Relaxed point defects in Zn2GeSiP4 (I-4)

Each is one defect in a periodic cell, named by the atoms that it adds and removes. Nearby atoms may have rearranged, and its site needn't be the most stable one. Unless it was free, the lattice is the bulk crystal's, which may come from another functional.

One P vacancy (Ge6P23Si6Zn12, charge +3), relaxed in r2SCAN:
47
Lattice="2.7064 -8.1193 -5.2975 2.7064 8.1193 -5.2975 8.1193 -2.7064 5.2975" pbc="T T T"
Zn 5.367 -2.784 -7.984
P 6.859 -1.382 -6.714
P 4.01 1.284 -6.692
P 4.014 -4.118 -6.633
Ge 5.194 -0.344 -5.606
Ge 5.362 -5.41 -5.258
Zn 8.101 -2.74 -5.248
P 12.149 -4.056 -3.966
P 9.574 -1.43 -3.997
P 4.151 3.985 -4.012
P 4.078 -6.821 -3.947
P 6.705 -4.054 -3.93
P 4.119 -1.356 -3.905
Si 5.406 -8.105 -2.691
Zn 2.714 -5.418 -2.664
Si 10.824 -2.768 -2.684
Si 5.426 -2.728 -2.664
Zn 2.674 0.053 -2.658
Zn 8.115 -5.425 -2.624
Zn 8.403 -0.238 -2.424
Si 5.181 3.009 -2.354
P 4.073 -4.001 -1.362
P 9.485 -3.993 -1.352
P 1.345 -1.401 -1.36
P 6.704 -1.392 -1.363
P 9.521 1.454 -1.365
P 6.804 4.028 -1.35
P 9.524 -9.417 -1.349
P 6.73 -6.881 -1.339
P 4.079 1.42 -1.329
Zn 5.697 -5.187 -0.23
Ge 8.168 -8.12 -0.002
Zn 10.793 -5.402 -0.015
Ge 2.74 -2.66 -0.001
Ge 8.12 -2.673 0.007
Zn 5.428 0.022 0.014
Zn 10.79 -0.031 -0.008
Ge 8.11 2.67 0.04
P 9.429 -6.726 1.37
P 6.836 -4.055 1.394
P 4.018 -1.291 1.351
P 9.406 -1.291 1.358
P 6.802 1.315 1.376
Si 8.152 -5.394 2.639
Zn 5.429 -2.636 2.635
Si 8.11 0.007 2.659
Zn 8.119 -2.727 5.274

One P vacancy (Ge6P23Si6Zn12, charge -3), loosely relaxed in r2SCAN:
47
Lattice="2.7064 -8.1193 -5.2975 2.7064 8.1193 -5.2975 8.1193 -2.7064 5.2975" pbc="T T T"
Zn 5.503 -2.78 -7.939
Si 8.133 -0.077 -7.925
Zn 5.371 2.646 -7.883
P 4.018 -4.132 -6.636
P 6.81 -1.331 -6.629
P 4.045 1.211 -6.573
Ge 10.822 -0.084 -5.275
Ge 5.441 5.31 -5.268
Zn 2.743 8.058 -5.295
Ge 5.374 -5.437 -5.244
Zn 8.138 -2.642 -5.19
Zn 8.203 2.537 -5.213
Ge 5.62 0.096 -5.069
P 4.103 -6.856 -3.893
P 12.174 -4.066 -3.91
P 6.691 -4.043 -3.903
P 4.124 -1.457 -3.937
P 4.193 3.887 -3.929
P 9.513 -1.313 -3.812
Zn 7.397 1.242 -3.366
Zn 8.155 -5.44 -2.673
Si 10.852 -2.697 -2.658
Zn 2.747 -0.036 -2.653
Si 5.376 -2.757 -2.592
Zn 8.127 5.347 -2.648
Si 5.552 2.576 -2.531
P 9.347 1.387 -1.554
P 6.748 -1.352 -1.499
P 9.543 -9.462 -1.362
P 6.798 -6.889 -1.401
P 9.515 -3.995 -1.368
P 1.346 -1.496 -1.352
P 4.135 -4.136 -1.278
P 4.061 1.427 -1.292
P 6.715 4.059 -1.239
Ge 8.129 -2.621 -0.071
Zn 10.796 0.037 -0.113
Zn 10.81 -5.417 0.016
Zn 5.43 -0.044 -0.038
Ge 8.177 2.716 -0.02
P 6.873 -4.06 1.265
P 4.023 -1.359 1.344
P 9.466 -1.297 1.336
P 6.869 1.293 1.326
P 9.418 -6.769 1.353
Si 8.097 -5.428 2.607
Si 8.144 -0.025 2.638

One P vacancy (Ge6P23Si6Zn12, charge +1), relaxed in r2SCAN:
47
Lattice="2.7064 -8.1193 -5.2975 2.7064 8.1193 -5.2975 8.1193 -2.7064 5.2975" pbc="T T T"
Zn 5.382 2.676 -7.956
Zn 5.398 -2.685 -7.889
Si 8.095 -0.025 -7.947
P 4.019 -4.138 -6.654
P 6.784 -1.252 -6.614
P 4.063 1.279 -6.615
Ge 5.396 -5.421 -5.296
Zn 2.731 -2.681 -5.299
Zn 8.08 -2.688 -5.307
Ge 5.587 0.215 -5.085
P 6.712 -4.045 -3.952
P 12.134 -4.045 -3.951
P 4.17 -1.352 -3.985
P 9.575 -1.444 -3.976
P 4.1 4.011 -3.977
P 4.106 -6.819 -3.95
Zn 8.123 -5.421 -2.653
Si 5.387 -2.711 -2.695
Zn 2.702 -0.042 -2.693
Si 10.867 -2.735 -2.604
Si 5.303 2.75 -2.611
Zn 8.086 5.426 -2.646
Zn 8.309 -0.206 -2.497
P 9.504 -9.433 -1.364
P 6.747 -6.875 -1.363
P 4.061 -4.013 -1.379
P 9.496 -4.011 -1.35
P 1.311 -1.418 -1.37
P 6.688 -1.418 -1.367
P 4.066 1.377 -1.38
P 9.479 1.438 -1.391
P 6.706 3.968 -1.388
Zn 5.616 -5.261 -0.204
Ge 8.154 -8.126 0.002
Ge 2.699 -2.698 -0.01
Ge 8.114 -2.697 -0.008
Zn 5.385 0.001 -0.003
Zn 10.805 -0.017 -0.047
Ge 8.091 2.695 0.013
Zn 10.823 5.399 -0.009
P 9.433 -6.723 1.344
P 3.987 -1.32 1.349
P 9.414 -1.317 1.341
P 6.804 1.296 1.347
P 6.809 -4.082 1.377
Si 8.131 -5.423 2.625
Si 8.112 -0.016 2.638

One P vacancy (Ge6P23Si6Zn12, charge -1), loosely relaxed in r2SCAN:
47
Lattice="2.7064 -8.1193 -5.2975 2.7064 8.1193 -5.2975 8.1193 -2.7064 5.2975" pbc="T T T"
Zn 5.406 -0.018 -10.582
Zn 5.451 -2.785 -7.991
Si 8.079 -0.083 -7.969
Zn 5.344 2.659 -7.941
P 4.015 -4.123 -6.656
P 6.756 -1.336 -6.707
P 3.994 1.254 -6.634
Ge 5.404 -5.439 -5.313
Zn 2.741 -2.653 -5.305
Zn 8.056 -2.681 -5.319
Ge 10.829 -0.007 -5.286
Zn 2.729 2.687 -5.291
Ge 5.385 5.368 -5.277
Ge 5.672 0.223 -5.221
P 9.494 -1.381 -3.959
P 4.19 -1.321 -4.008
P 4.103 -6.82 -3.931
P 6.681 -4.028 -3.947
P 12.118 -4.032 -3.915
P 4.21 3.907 -3.914
Zn 8.086 -5.419 -2.654
Si 5.37 -2.693 -2.7
Zn 2.76 -0.019 -2.652
Si 5.661 2.536 -2.683
Si 10.806 -2.695 -2.638
Zn 8.076 5.407 -2.612
Zn 8.194 -0.039 -2.532
P 6.713 -6.898 -1.371
P 4.056 -4.013 -1.38
P 9.467 -3.999 -1.357
P 1.327 -1.421 -1.355
P 6.679 -1.397 -1.371
P 4.113 1.449 -1.386
P 9.5 -9.424 -1.35
P 9.499 1.453 -1.329
P 6.691 4.042 -1.302
Zn 5.548 -5.319 -0.16
Ge 8.095 -2.681 -0.003
Zn 5.365 0.031 -0.014
Ge 8.088 2.766 0.013
P 9.423 -6.706 1.337
P 4.006 -1.335 1.329
P 6.812 1.317 1.35
P 6.798 -4.093 1.375
P 9.405 -1.319 1.375
Si 8.125 -5.416 2.644
Si 8.104 0.001 2.652

One P vacancy (Ge6P23Si6Zn12, charge +2, atomic moments summing to 0.5 μB), relaxed in r2SCAN:
47
Lattice="2.7064 -8.1193 -5.2975 2.7064 8.1193 -5.2975 8.1193 -2.7064 5.2975" pbc="T T T"
Si 8.102 -0.02 -7.968
Zn 5.391 2.69 -7.958
Zn 5.369 -2.742 -7.942
P 6.812 -1.344 -6.693
P 4.031 1.283 -6.664
P 4.017 -4.134 -6.646
Ge 5.372 -5.411 -5.262
Zn 8.08 -2.695 -5.269
Ge 5.446 -0.033 -5.333
P 12.147 -4.053 -3.962
P 9.585 -1.441 -3.985
P 4.12 3.986 -4.004
P 4.091 -6.824 -3.943
P 6.709 -4.046 -3.935
P 4.134 -1.371 -3.949
Si 5.401 -2.717 -2.676
Zn 2.697 -0.002 -2.684
Zn 8.117 -5.425 -2.637
Si 10.852 -2.762 -2.643
Zn 8.363 -0.233 -2.457
Si 5.208 2.939 -2.42
P 9.515 -9.426 -1.356
P 6.737 -6.887 -1.354
P 4.063 -4.01 -1.373
P 9.491 -4.007 -1.351
P 1.33 -1.413 -1.368
P 6.696 -1.406 -1.363
P 9.497 1.45 -1.385
P 4.065 1.401 -1.348
P 6.765 4.024 -1.345
Zn 5.658 -5.228 -0.225
Ge 8.162 -8.122 0.001
Zn 10.829 -5.396 -0.018
Ge 2.719 -2.682 -0.006
Ge 8.118 -2.688 -0.002
Zn 5.411 0.015 0.005
Zn 10.791 -0.029 -0.043
Ge 8.104 2.682 0.029
P 9.435 -6.721 1.35
P 4.005 -1.305 1.34
P 9.412 -1.307 1.348
P 6.82 -4.069 1.382
P 6.806 1.307 1.363
Si 8.142 -5.408 2.624
Zn 5.405 -2.658 2.638
Si 8.111 -0.009 2.647
Zn 8.122 -2.724 5.279

One P vacancy (Ge6P23Si6Zn12, charge -2, atomic moments summing to 0.5 μB), loosely relaxed in r2SCAN:
47
Lattice="2.7064 -8.1193 -5.2975 2.7064 8.1193 -5.2975 8.1193 -2.7064 5.2975" pbc="T T T"
Zn 5.482 -2.802 -7.969
Si 8.132 -0.079 -7.935
Zn 5.378 2.649 -7.891
P 6.82 -1.374 -6.672
P 4.023 -4.135 -6.644
P 4.062 1.205 -6.578
Ge 5.388 -5.431 -5.255
Zn 2.709 -2.7 -5.288
Ge 10.845 -0.08 -5.26
Ge 5.434 5.328 -5.275
Zn 2.742 8.069 -5.294
Zn 8.139 -2.638 -5.183
Zn 8.195 2.577 -5.229
Ge 5.67 0.053 -5.141
P 4.155 -1.423 -3.959
P 4.114 -6.848 -3.901
P 12.17 -4.064 -3.918
P 6.697 -4.039 -3.906
P 4.199 3.878 -3.949
P 9.524 -1.307 -3.817
Zn 7.33 1.062 -3.221
Zn 8.134 -5.442 -2.65
Si 10.852 -2.703 -2.653
Zn 2.753 -0.03 -2.663
Si 10.818 2.686 -2.673
Si 5.389 -2.736 -2.611
Zn 8.125 5.374 -2.631
Si 5.561 2.624 -2.524
P 6.744 -1.311 -1.52
P 9.351 1.384 -1.537
P 9.545 -9.451 -1.357
P 6.777 -6.906 -1.36
P 9.51 -3.999 -1.362
P 1.35 -1.476 -1.354
P 4.127 -4.107 -1.291
P 4.075 1.431 -1.311
P 6.722 4.079 -1.234
Ge 8.105 -2.623 -0.091
Zn 10.787 -0.007 -0.103
Zn 5.421 -0.034 -0.034
Ge 8.158 2.721 -0.013
P 6.855 -4.069 1.307
P 4.026 -1.357 1.341
P 9.437 -1.318 1.34
P 6.848 1.297 1.335
P 9.436 -6.751 1.357
Si 8.134 -0.02 2.638

One Zn vacancy (Ge6P24Si6Zn11, charge -2), loosely relaxed in r2SCAN:
47
Lattice="2.7064 -8.1193 -5.2975 2.7064 8.1193 -5.2975 8.1193 -2.7064 5.2975" pbc="T T T"
Zn 5.422 -2.718 -7.94
P 4.12 1.337 -6.773
P 6.811 -1.295 -6.653
P 4.036 -4.133 -6.629
Zn 2.767 2.67 -5.373
Zn 8.124 -2.702 -5.291
Ge 5.37 0.01 -5.341
Zn 2.756 -8.069 -5.224
Ge 5.399 -5.46 -5.248
P 6.703 1.389 -3.971
P 4.127 4.029 -3.97
P 6.714 -4.018 -3.941
P 12.119 -4.019 -3.929
P 4.125 -1.402 -3.945
P 9.546 -1.399 -3.942
P 4.07 -6.705 -3.817
Si 5.391 -8.103 -2.69
Zn 8.124 0.007 -2.672
Si 5.414 2.703 -2.674
Zn 8.105 -5.415 -2.631
Si 5.392 -2.733 -2.624
Si 10.843 -2.697 -2.604
Zn 2.709 -0.014 -2.649
P 3.994 -4.059 -1.497
P 6.717 -6.84 -1.35
P 6.743 -1.414 -1.366
P 4.103 1.416 -1.36
P 9.509 1.422 -1.366
P 6.733 3.993 -1.358
P 9.515 -9.399 -1.329
P 9.511 -4.021 -1.332
P 1.299 -1.399 -1.34
Zn 5.354 -5.366 -0.08
Ge 2.753 -2.726 -0.061
Ge 8.143 -8.063 0.047
Ge 8.119 -2.707 0.002
Zn 5.418 -0.009 -0.002
Ge 8.129 2.707 0.003
Zn 10.783 -5.476 0.075
P 6.794 -4.085 1.336
P 9.433 -1.305 1.339
P 4.002 -1.321 1.351
P 6.827 1.316 1.361
P 9.451 -6.805 1.492
Si 8.124 -5.411 2.607
Zn 5.423 -2.684 2.658
Si 8.132 -0.003 2.655

One Si vacancy (Ge6P24Si5Zn12, charge -4), relaxed in r2SCAN:
47
Lattice="2.7064 -8.1193 -5.2975 2.7064 8.1193 -5.2975 8.1193 -2.7064 5.2975" pbc="T T T"
Zn 5.402 -0.003 -10.572
Zn 5.503 -2.793 -8.049
Si 8.111 -0.046 -7.939
Zn 5.385 2.708 -7.886
P 6.832 -1.374 -6.666
P 4.044 -4.122 -6.647
P 4.034 1.27 -6.577
Zn 8.233 -2.81 -5.365
Ge 5.425 -5.544 -5.348
Zn 2.738 -2.7 -5.288
Ge 5.565 0.01 -5.259
Ge 10.816 -0.01 -5.307
Ge 5.276 5.402 -5.27
Zn 8.023 2.613 -5.222
Zn 2.776 2.828 -5.248
P 6.669 -4.041 -3.984
P 4.081 -6.809 -3.878
P 12.151 -4.045 -3.891
P 4.149 -1.37 -3.949
P 9.557 -1.413 -3.925
P 4.263 3.952 -3.88
P 6.594 1.423 -3.837
Zn 8.117 -5.413 -2.701
Si 5.398 -2.735 -2.654
Zn 8.075 0.033 -2.743
Si 10.878 -2.704 -2.63
Zn 2.776 0.091 -2.591
Si 10.795 2.724 -2.636
Zn 8.04 5.365 -2.559
P 6.676 3.859 -1.455
P 9.517 -9.405 -1.371
P 6.724 -6.817 -1.366
P 9.508 -3.996 -1.357
P 6.704 -1.401 -1.363
P 1.303 -1.346 -1.416
P 9.489 1.408 -1.369
P 4.157 1.551 -1.449
P 4.067 -3.979 -1.321
Zn 5.298 0.075 -0.063
Ge 8.105 2.817 -0.064
Ge 8.092 -2.69 -0.003
P 6.798 -4.097 1.347
P 3.982 -1.329 1.335
P 9.416 -1.288 1.332
P 6.848 1.331 1.309
P 9.397 -6.718 1.36
Si 8.127 0.03 2.632

One Si vacancy (Ge6P24Si5Zn12, charge -3, atomic moments summing to 0.6 μB), relaxed in r2SCAN:
47
Lattice="2.7064 -8.1193 -5.2975 2.7064 8.1193 -5.2975 8.1193 -2.7064 5.2975" pbc="T T T"
Zn 5.412 -0.012 -10.567
Zn 5.519 -2.81 -7.97
Si 8.112 -0.041 -7.944
Zn 5.391 2.711 -7.903
P 4.046 -4.129 -6.631
P 6.843 -1.353 -6.637
P 4.017 1.274 -6.617
Ge 5.429 -5.547 -5.337
Zn 8.234 -2.808 -5.349
Zn 2.732 -2.689 -5.29
Ge 5.509 0.027 -5.286
Ge 10.822 -0.009 -5.305
Zn 8.063 2.653 -5.268
Zn 2.734 2.761 -5.274
Ge 5.337 5.385 -5.282
P 6.677 -4.045 -3.987
P 4.084 -6.811 -3.881
P 12.169 -4.057 -3.881
P 4.14 -1.359 -3.95
P 9.532 -1.39 -3.924
P 6.581 1.501 -3.907
P 4.241 3.903 -3.934
Zn 8.115 -5.419 -2.7
Si 5.416 -2.718 -2.678
Zn 8.036 0.072 -2.694
Si 10.854 -2.713 -2.64
Zn 2.765 0.068 -2.568
Si 10.802 2.713 -2.642
Zn 8.06 5.37 -2.551
P 9.524 -9.413 -1.359
P 6.731 -6.825 -1.367
P 4.093 -3.975 -1.355
P 9.498 -4.001 -1.362
P 1.307 -1.383 -1.388
P 6.695 -1.39 -1.358
P 9.479 1.418 -1.357
P 4.143 1.546 -1.45
P 6.694 3.873 -1.444
Zn 5.292 0.078 -0.06
Ge 8.097 -2.688 -0.005
Ge 8.103 2.818 -0.04
P 6.805 -4.09 1.35
P 3.994 -1.336 1.347
P 6.848 1.325 1.312
P 9.407 -6.72 1.356
P 9.409 -1.304 1.352
Si 8.124 0.029 2.644

One Ge vacancy (Ge5P24Si6Zn12, charge -4), loosely relaxed in r2SCAN:
47
Lattice="2.7064 -8.1193 -5.2975 2.7064 8.1193 -5.2975 8.1193 -2.7064 5.2975" pbc="T T T"
Zn 5.427 -0.009 -10.57
Zn 5.517 -2.605 -7.891
Si 8.104 -0.116 -7.915
Zn 5.332 2.594 -7.855
P 4.042 -4.1 -6.656
P 6.718 -1.107 -6.576
P 4.08 1.135 -6.532
Zn 8.016 -2.612 -5.384
Zn 2.771 2.658 -5.376
Ge 5.424 -5.427 -5.302
Ge 10.795 0.011 -5.283
Ge 5.436 5.376 -5.301
Zn 2.777 -2.639 -5.206
Zn 8.035 2.587 -5.198
P 9.467 -1.372 -3.966
P 4.296 -1.314 -4.05
P 6.508 1.273 -4.043
P 4.151 -6.825 -3.925
P 6.69 -4.01 -3.944
P 12.096 -3.976 -3.898
P 4.118 4.028 -3.932
Si 5.296 -2.703 -2.697
Zn 2.81 -0.094 -2.73
Zn 8.029 0.101 -2.726
Si 5.51 2.68 -2.715
Zn 8.11 -5.391 -2.642
Si 10.828 -2.568 -2.599
Si 10.83 2.695 -2.647
Zn 8.12 5.398 -2.649
P 6.727 -6.838 -1.374
P 9.525 -3.988 -1.359
P 1.338 -1.417 -1.36
P 6.725 -1.449 -1.399
P 4.114 1.434 -1.393
P 9.514 -9.403 -1.349
P 4.1 -4.069 -1.333
P 9.493 1.426 -1.346
P 6.701 4.036 -1.323
Zn 5.442 0.004 -0.06
Ge 8.111 -2.708 -0.015
Ge 8.129 2.764 0.007
P 6.823 -4.128 1.345
P 4.054 -1.315 1.309
P 6.837 1.324 1.345
P 9.431 -6.738 1.366
P 9.427 -1.323 1.357
Si 8.144 0.004 2.645

One Ge vacancy (Ge5P24Si6Zn12, charge -3, atomic moments summing to 0.5 μB), relaxed in r2SCAN:
47
Lattice="2.7064 -8.1193 -5.2975 2.7064 8.1193 -5.2975 8.1193 -2.7064 5.2975" pbc="T T T"
Zn 5.423 0.005 -10.568
Zn 5.464 -2.656 -7.946
Si 8.1 -0.068 -7.94
Zn 5.363 2.659 -7.913
P 4.036 -4.094 -6.655
P 6.689 -1.159 -6.652
P 4.12 1.172 -6.629
Ge 5.437 -5.417 -5.321
Zn 7.995 -2.593 -5.309
Ge 10.796 0.004 -5.297
Zn 2.8 2.628 -5.32
Ge 5.422 5.375 -5.313
Zn 2.777 -2.644 -5.202
Zn 8.045 2.611 -5.177
P 4.28 -1.326 -4.036
P 6.54 1.302 -4.015
P 4.149 -6.794 -3.941
P 6.678 -4.012 -3.926
P 12.089 -4.005 -3.934
P 9.481 -1.358 -3.943
P 4.142 4.011 -3.926
Si 5.289 -2.695 -2.681
Zn 2.815 -0.097 -2.712
Zn 8.026 0.093 -2.703
Si 5.524 2.683 -2.687
Zn 8.111 -5.399 -2.639
Si 10.835 -2.625 -2.631
Si 10.829 2.693 -2.628
Zn 8.116 5.405 -2.644
P 9.517 -9.406 -1.356
P 6.71 -6.823 -1.361
P 9.53 -3.999 -1.361
P 6.722 -1.448 -1.387
P 4.123 1.43 -1.387
P 4.107 -4.071 -1.323
P 1.327 -1.403 -1.348
P 9.514 1.385 -1.334
P 6.688 4.072 -1.305
Ge 8.116 -2.712 -0.016
Zn 5.436 -0.001 -0.043
Ge 8.115 2.739 -0.016
P 9.405 -6.721 1.344
P 4.027 -1.322 1.317
P 6.832 -4.117 1.361
P 9.434 -1.341 1.362
P 6.841 1.321 1.352
Si 8.154 0 2.646

One interstitial P atom (Ge6P25Si6Zn12, charge +1), loosely relaxed in r2SCAN:
49
Lattice="2.7064 -8.1193 -5.2975 2.7064 8.1193 -5.2975 8.1193 -2.7064 5.2975" pbc="T T T"
P 4.323 -3.322 -8.405
Zn 6.408 -2.737 -7.901
P 3.622 -4.178 -6.551
P 7.004 -1.101 -6.555
P 4.004 1.338 -6.623
Ge 5.372 -5.363 -5.371
Zn 8.176 -2.718 -5.289
Ge 5.378 0.019 -5.304
Ge 10.795 -0.013 -5.298
Zn 2.696 8.013 -5.219
P 4.405 3.873 -4.152
P 4.105 -6.785 -3.984
P 6.698 -3.99 -4.024
P 4.087 -1.369 -3.964
P 6.784 1.303 -3.974
P 11.904 -4.051 -3.874
P 9.519 -1.392 -3.922
Si 5.494 -8.022 -2.706
Zn 2.694 -5.413 -2.666
Zn 8.104 -5.348 -2.69
Si 5.427 -2.687 -2.719
Zn 2.622 -0.006 -2.668
Si 5.492 2.605 -2.722
Zn 8.04 5.366 -2.685
Zn 8.129 -0.036 -2.63
Si 10.76 2.695 -2.64
Si 10.752 -2.643 -2.548
P 4.158 -4.014 -1.457
P 4.023 1.442 -1.451
P 6.795 -6.773 -1.383
P 6.679 -1.385 -1.371
P 6.658 3.973 -1.419
P 9.388 -9.569 -1.288
P 9.413 -3.948 -1.332
P 1.294 -1.449 -1.347
P 9.458 1.418 -1.334
Ge 2.832 -2.698 -0.125
Zn 5.324 0.036 -0.078
Zn 5.409 -5.432 -0.041
Ge 8.019 -2.68 0.017
Ge 7.972 2.67 -0.045
Zn 10.65 -5.301 0.112
Zn 10.747 0.047 0.059
P 4.017 -1.299 1.314
P 6.693 1.293 1.34
P 9.352 -6.745 1.392
P 6.768 -4.113 1.351
P 9.327 -1.31 1.37
Si 7.896 -0.127 2.656

One interstitial P atom (Ge6P25Si6Zn12, charge +3), loosely relaxed in r2SCAN:
49
Lattice="2.7064 -8.1193 -5.2975 2.7064 8.1193 -5.2975 8.1193 -2.7064 5.2975" pbc="T T T"
Zn 5.405 -2.21 -7.785
P 4.03 -4.255 -6.728
P 4.118 1.222 -6.716
P 6.936 -1.198 -6.524
Ge 5.466 -5.473 -5.274
Ge 10.781 0.023 -5.301
Zn 8.162 -2.745 -5.233
Ge 5.452 0.03 -5.231
P 4.101 -6.802 -3.958
P 12.05 -3.955 -3.995
P 4.124 -1.39 -3.973
P 6.689 -4.02 -3.946
P 9.508 -1.348 -3.927
P 6.712 1.454 -3.917
P 4.144 3.991 -3.885
P 1.983 3.904 -3.659
Si 5.436 -8.067 -2.66
Zn 2.719 -5.384 -2.691
Zn 8.097 -5.404 -2.666
Si 5.385 -2.716 -2.659
Si 10.783 -2.67 -2.665
Zn 2.733 -0.023 -2.665
Zn 8.08 0.007 -2.654
Zn 8.074 5.356 -2.675
Si 5.42 2.634 -2.539
P 6.731 -6.778 -1.355
P 4.051 -3.998 -1.358
P 9.5 -3.997 -1.404
P 1.274 -1.38 -1.404
P 6.711 -1.415 -1.385
P 9.518 1.414 -1.42
P 9.389 -9.481 -1.321
P 4.093 1.331 -1.324
P 6.722 3.987 -1.325
Zn 10.843 -0.151 -0.276
Ge 8.092 -2.723 -0.078
Ge 2.678 -2.62 -0.083
Zn 5.396 -5.376 -0.018
Zn 10.83 -5.342 -0.046
Zn 5.404 -0.085 0.015
Ge 8.102 2.66 -0.012
P 9.454 -6.736 1.286
P 6.826 -4.079 1.329
P 6.764 1.296 1.343
P 3.958 -1.35 1.375
P 9.366 -1.347 1.399
Si 8.148 -5.408 2.564
Si 7.931 -0.104 2.661
Zn 8.123 -2.684 5.275

One interstitial P atom (Ge6P25Si6Zn12, charge -1), loosely relaxed in r2SCAN:
49
Lattice="2.7064 -8.1193 -5.2975 2.7064 8.1193 -5.2975 8.1193 -2.7064 5.2975" pbc="T T T"
Zn 5.409 -2.646 -7.986
Si 8.125 -0.023 -7.951
P 4.085 -4.128 -6.718
P 6.803 -1.293 -6.647
P 4.017 1.43 -6.535
Zn 2.813 -2.641 -5.448
Ge 5.403 -5.422 -5.287
Zn 8.113 -2.732 -5.339
Ge 5.424 0.019 -5.32
Zn 8.091 2.698 -5.278
Ge 5.417 5.379 -5.289
Zn 2.743 2.613 -4.976
P 4.127 -1.369 -3.964
P 9.508 -1.402 -4.014
P 4.102 -6.837 -3.944
P 6.704 -4.011 -3.938
P 6.709 1.393 -3.924
P 4.227 4.024 -3.814
P 12.023 -3.821 -3.735
Zn 2.702 -5.391 -2.672
Si 5.407 -2.683 -2.658
Zn 8.063 -0.057 -2.748
Zn 2.722 -0.044 -2.604
Si 5.493 2.683 -2.578
Zn 8.154 5.357 -2.629
Zn 8.03 -5.368 -2.53
Si 10.769 -2.51 -2.527
P 9.926 0.993 -1.869
P 4.109 -4.001 -1.363
P 1.325 -1.466 -1.377
P 9.509 -9.443 -1.347
P 6.687 -6.847 -1.31
P 9.486 -3.916 -1.331
P 6.723 -1.385 -1.349
P 4.101 1.406 -1.331
P 6.769 3.975 -1.29
P 9.917 2.064 -0.053
Ge 8.14 -8.125 -0.018
Ge 8.07 -2.694 0.028
Zn 5.389 -0.006 0.032
Zn 10.787 5.34 0.004
Ge 7.912 2.865 0.369
P 9.599 -6.715 1.141
P 6.836 -4.141 1.34
P 4.018 -1.359 1.38
P 9.348 -1.383 1.445
P 6.67 1.307 1.514
Si 8.274 -5.488 2.446
Si 8.089 0.006 2.675

One interstitial P atom (Ge6P25Si6Zn12, charge -3), loosely relaxed in r2SCAN:
49
Lattice="2.7064 -8.1193 -5.2975 2.7064 8.1193 -5.2975 8.1193 -2.7064 5.2975" pbc="T T T"
Si 8.133 -0.05 -7.864
Zn 5.584 -3.011 -7.607
P 6.802 -1.323 -6.569
P 4.022 1.364 -6.609
P 4.172 -4.422 -6.384
Zn 2.881 -2.833 -5.273
Ge 5.37 0.002 -5.283
Ge 5.34 5.361 -5.264
Zn 8.168 -2.714 -5.229
Zn 8.122 2.72 -5.242
Ge 5.658 -5.485 -5.102
P 11.909 -3.359 -4.503
P 4.085 -1.363 -3.907
P 9.452 -1.266 -3.908
P 6.671 1.394 -3.936
P 4.053 3.939 -3.934
P 4.245 -6.793 -3.825
P 6.836 -3.998 -3.786
P 11.682 -5.335 -3.384
Si 10.926 -2.516 -2.795
Zn 2.568 0.113 -2.727
Si 5.364 2.68 -2.654
Zn 8.185 -5.502 -2.648
Zn 2.716 -5.388 -2.632
Si 5.416 -2.695 -2.632
Zn 8.013 0.014 -2.63
Si 10.744 2.721 -2.636
Zn 8.17 5.441 -2.537
P 10.2 -4.491 -1.938
P 9.594 -9.25 -1.425
P 1.326 -1.43 -1.372
P 4.063 1.338 -1.396
P 9.449 1.38 -1.371
P 6.741 -6.819 -1.296
P 4.092 -3.991 -1.322
P 6.745 -1.502 -1.327
P 6.698 3.965 -1.343
Zn 5.173 -0.284 -0.176
Ge 8.285 -2.881 -0.102
Zn 0.247 0.237 -0.106
Ge 8.148 -8.114 0.022
Zn 10.716 -0.037 0.028
Ge 7.8 2.395 -0.036
P 6.386 1.046 1.166
P 9.232 -1.238 1.341
P 9.406 -6.681 1.385
P 6.791 -4.052 1.391
P 3.92 -1.422 1.414
Si 8.075 0.33 2.524

One interstitial P atom (Ge6P25Si6Zn12, charge +2, atomic moments summing to 0.6 μB), loosely relaxed in r2SCAN:
49
Lattice="2.7064 -8.1193 -5.2975 2.7064 8.1193 -5.2975 8.1193 -2.7064 5.2975" pbc="T T T"
Zn 5.317 -1.715 -7.974
P 4.039 -4.304 -6.704
P 4.047 1.267 -6.707
P 6.917 -1.178 -6.544
Zn 2.753 -2.68 -5.374
Ge 5.491 -5.497 -5.272
Zn 8.133 -2.756 -5.258
Ge 5.385 5.434 -5.301
Ge 5.406 0.041 -5.241
P 11.874 -3.744 -4.134
P 4.117 -1.412 -3.967
P 9.44 -1.295 -3.956
P 4.226 3.744 -4.007
P 4.112 -6.799 -3.944
P 6.7 -4.036 -3.94
P 6.717 1.411 -3.926
P 2.213 4.244 -3.396
Si 5.46 -8.06 -2.651
Zn 2.701 -5.392 -2.672
Zn 8.143 -5.416 -2.687
Si 10.695 -2.597 -2.658
Zn 2.686 -0.072 -2.658
Zn 8.08 5.334 -2.659
Si 5.389 -2.73 -2.65
Zn 8.056 0.012 -2.633
Si 5.45 2.584 -2.537
P 9.422 -9.46 -1.377
P 6.766 -6.774 -1.372
P 9.507 -4.013 -1.397
P 6.727 -1.459 -1.362
P 1.273 -1.446 -1.355
P 9.519 1.382 -1.394
P 4.058 -4.011 -1.343
P 4.093 1.288 -1.335
P 6.71 3.959 -1.324
Zn 10.731 -0.171 -0.116
Ge 8.1 -8.104 -0.02
Zn 5.399 -5.421 -0.025
Ge 8.076 -2.793 -0.027
Zn 5.423 -0.098 0.022
Ge 8.113 2.642 -0.023
P 9.456 -6.734 1.286
P 6.793 -4.143 1.344
P 9.368 -1.436 1.338
P 6.812 1.278 1.34
P 3.975 -1.355 1.393
Si 8.125 -5.449 2.592
Si 8.027 -0.129 2.595
Zn 8.15 -2.64 5.222
